Relaxed structures: Fm-3m RbF(100) on Pa-3 MgSe2(100)

5 cells of RbF(100) on 2 of MgSe2(100), with [031] along [011]; the film is strained by +3.1% and +3.1% in the plane and −1.0% along its normal. The learned potential PET-MAD placed the film on the substrate, for up to three pairs of terminations. DFT then relaxed up to 6 Å on each side of the interface, with the rest of the substrate held and the rest of the film rigid, and the same atoms of each slab alone.

The interface (35 F, 24 Mg, 35 Rb and 48 Se atoms), relaxed in r2SCAN+rVV10:
142
Lattice="6.4411 6.4411 0 -6.4411 6.4411 0 0 0 50.4" pbc="T T F"
Se -0.71 0.814 6.527
Se -2.513 4.031 6.522
Se 3.928 4.031 6.522
Se -0.71 7.255 6.527
Mg -0.119 3.251 7.453
Mg -3.104 6.468 7.453
Mg 3.337 6.468 7.453
Mg -0.119 9.692 7.453
Se 2.534 2.607 7.844
Se -5.755 5.831 7.847
Se 0.686 5.831 7.847
Se 2.534 9.049 7.844
Se -0.709 2.509 9.877
Se -2.512 5.727 9.879
Se 3.929 5.727 9.879
Se -0.709 8.95 9.877
Mg 3.185 3.2 10.47
Mg -6.407 6.424 10.473
Mg 0.034 6.424 10.473
Mg 3.185 9.642 10.47
Se 0.686 3.907 11.198
Se -3.907 7.127 11.198
Se 2.534 7.127 11.198
Se 0.686 10.348 11.198
Se -0.686 0.686 13.046
Se -2.534 3.907 13.046
Se 3.907 3.907 13.046
Se -0.686 7.127 13.046
Mg 0 3.22 13.732
Mg -3.22 6.441 13.732
Mg 3.22 6.441 13.732
Mg 0 9.662 13.732
Se 2.534 2.534 14.418
Se -5.755 5.755 14.418
Se 0.686 5.755 14.418
Se 2.534 8.976 14.418
Se -0.686 2.534 16.267
Se -2.534 5.755 16.267
Se 3.907 5.755 16.267
Se -0.686 8.976 16.267
Mg 0 0 16.953
Mg -3.22 3.22 16.953
Mg 3.22 3.22 16.953
Mg 0 6.441 16.953
Se 0.686 3.907 17.639
Se -3.907 7.127 17.639
Se 2.534 7.127 17.639
Se 0.686 10.348 17.639
Se -0.695 0.695 19.479
Se -2.531 3.917 19.475
Se 3.905 3.922 19.474
Se -0.688 7.141 19.471
Mg -0.036 3.209 20.224
Mg -3.183 6.438 20.21
Mg 3.249 6.429 20.231
Mg -0.04 9.657 20.214
Se 2.519 2.53 20.81
Se -5.734 5.749 20.803
Se 0.693 5.752 20.817
Se 2.512 8.973 20.808
Se -0.709 2.6 22.848
Se -2.544 5.839 22.834
Se -0.686 9.083 22.837
Se 3.912 5.842 22.863
Mg 3.078 9.721 23.243
Mg 3.098 3.276 23.259
Mg -6.304 6.469 23.251
Mg 0.103 6.52 23.252
Se 0.695 4.054 24.113
Se -3.917 7.285 24.153
Se 2.496 7.268 24.158
Se 0.69 10.477 24.224
Rb 0.194 1.415 27.247
F -4.954 5.211 27.237
F 0.199 7.738 27.224
F -3.65 9.133 27.222
F -1.163 3.922 27.324
Rb 1.53 5.246 27.315
Rb -2.378 6.481 27.265
F 4.143 6.496 27.338
Rb 2.762 9.062 27.313
Rb -1.085 10.361 27.281
F 0.22 1.365 29.986
Rb -1.094 3.932 30.043
Rb -4.955 5.223 30.013
F 1.495 5.219 30.018
F -2.384 6.512 30.003
Rb 4.093 6.505 30.05
Rb 0.193 7.782 30.023
Rb -3.658 9.083 30.016
F 2.759 9.074 30.015
F -1.075 10.354 30.009
Rb 0.206 1.341 32.792
F -1.082 3.918 32.792
F -4.947 5.206 32.792
Rb 1.495 5.206 32.792
Rb -2.37 6.494 32.792
F 4.071 6.494 32.792
F 0.206 7.782 32.792
F -3.658 9.07 32.792
Rb 2.783 9.07 32.792
Rb -1.082 10.359 32.792
F 0.206 1.341 35.558
Rb -1.082 3.918 35.558
Rb -4.947 5.206 35.558
F 1.495 5.206 35.558
F -2.37 6.494 35.558
Rb 4.071 6.494 35.558
Rb 0.206 7.782 35.558
Rb -3.658 9.07 35.558
F 2.783 9.07 35.558
F -1.082 10.359 35.558
Rb 0.206 1.341 38.324
F -1.082 3.918 38.324
F -4.947 5.206 38.324
Rb 1.495 5.206 38.324
Rb -2.37 6.494 38.324
F 4.071 6.494 38.324
F 0.206 7.782 38.324
F -3.658 9.07 38.324
Rb 2.783 9.07 38.324
Rb -1.082 10.359 38.324
F 0.202 1.343 41.12
Rb -1.072 3.926 41.091
Rb -4.936 5.215 41.091
F 1.49 5.207 41.12
F -2.374 6.496 41.12
Rb 4.081 6.503 41.091
Rb 0.216 7.791 41.091
Rb -3.648 9.079 41.091
F 2.779 9.072 41.12
F -1.086 10.36 41.12
F -1.083 3.916 43.814
F -4.947 5.204 43.814
F 4.07 6.492 43.814
F 0.206 7.78 43.814
F -3.659 9.068 43.814
Rb 0.206 1.341 43.861
Rb 1.494 5.206 43.861
Rb -2.371 6.494 43.861
Rb 2.782 9.071 43.861
Rb -1.083 10.359 43.861

The strained slab of Fm-3m RbF(100) alone (35 F and 35 Rb atoms), relaxed in r2SCAN+rVV10:
70
Lattice="6.4411 6.4411 0 -6.4411 6.4411 0 0 0 30.24" pbc="T T F"
Rb 0.205 1.332 6.816
Rb 1.493 5.197 6.816
Rb -2.372 6.485 6.816
Rb 2.781 9.062 6.816
Rb -1.084 10.35 6.816
F -1.083 3.909 6.864
F -4.948 5.197 6.864
F 4.07 6.485 6.864
F 0.205 7.773 6.864
F -3.66 9.061 6.864
F 0.205 1.333 9.562
Rb -1.083 3.909 9.592
Rb -4.948 5.197 9.592
F 1.493 5.198 9.562
F -2.372 6.486 9.562
Rb 4.07 6.485 9.592
Rb 0.205 7.773 9.592
Rb -3.659 9.062 9.592
F 2.781 9.063 9.562
F -1.084 10.351 9.562
Rb 0.206 1.332 12.355
F -1.082 3.908 12.355
F -4.947 5.196 12.355
Rb 1.495 5.196 12.355
Rb -2.37 6.484 12.355
F 4.071 6.484 12.355
F 0.206 7.773 12.355
F -3.658 9.061 12.355
Rb 2.783 9.061 12.355
Rb -1.082 10.349 12.355
F 0.206 1.332 15.122
Rb -1.082 3.908 15.122
Rb -4.947 5.196 15.122
F 1.495 5.196 15.122
F -2.37 6.484 15.122
Rb 4.071 6.484 15.122
Rb 0.206 7.773 15.122
Rb -3.658 9.061 15.122
F 2.783 9.061 15.122
F -1.082 10.349 15.122
Rb 0.206 1.332 17.888
F -1.082 3.908 17.888
F -4.947 5.196 17.888
Rb 1.495 5.196 17.888
Rb -2.37 6.484 17.888
F 4.071 6.484 17.888
F 0.206 7.773 17.888
F -3.658 9.061 17.888
Rb 2.783 9.061 17.888
Rb -1.082 10.349 17.888
F 0.202 1.333 20.683
Rb -1.072 3.917 20.654
Rb -4.937 5.205 20.654
F 1.49 5.198 20.683
F -2.374 6.486 20.683
Rb 4.081 6.493 20.654
Rb 0.216 7.782 20.654
Rb -3.648 9.07 20.654
F 2.779 9.062 20.683
F -1.086 10.351 20.683
Rb 0.206 1.332 23.424
F -1.083 3.906 23.378
F -4.947 5.194 23.378
Rb 1.494 5.197 23.424
Rb -2.371 6.485 23.424
F 4.07 6.482 23.378
F 0.206 7.771 23.378
F -3.659 9.059 23.378
Rb 2.782 9.061 23.424
Rb -1.083 10.349 23.424
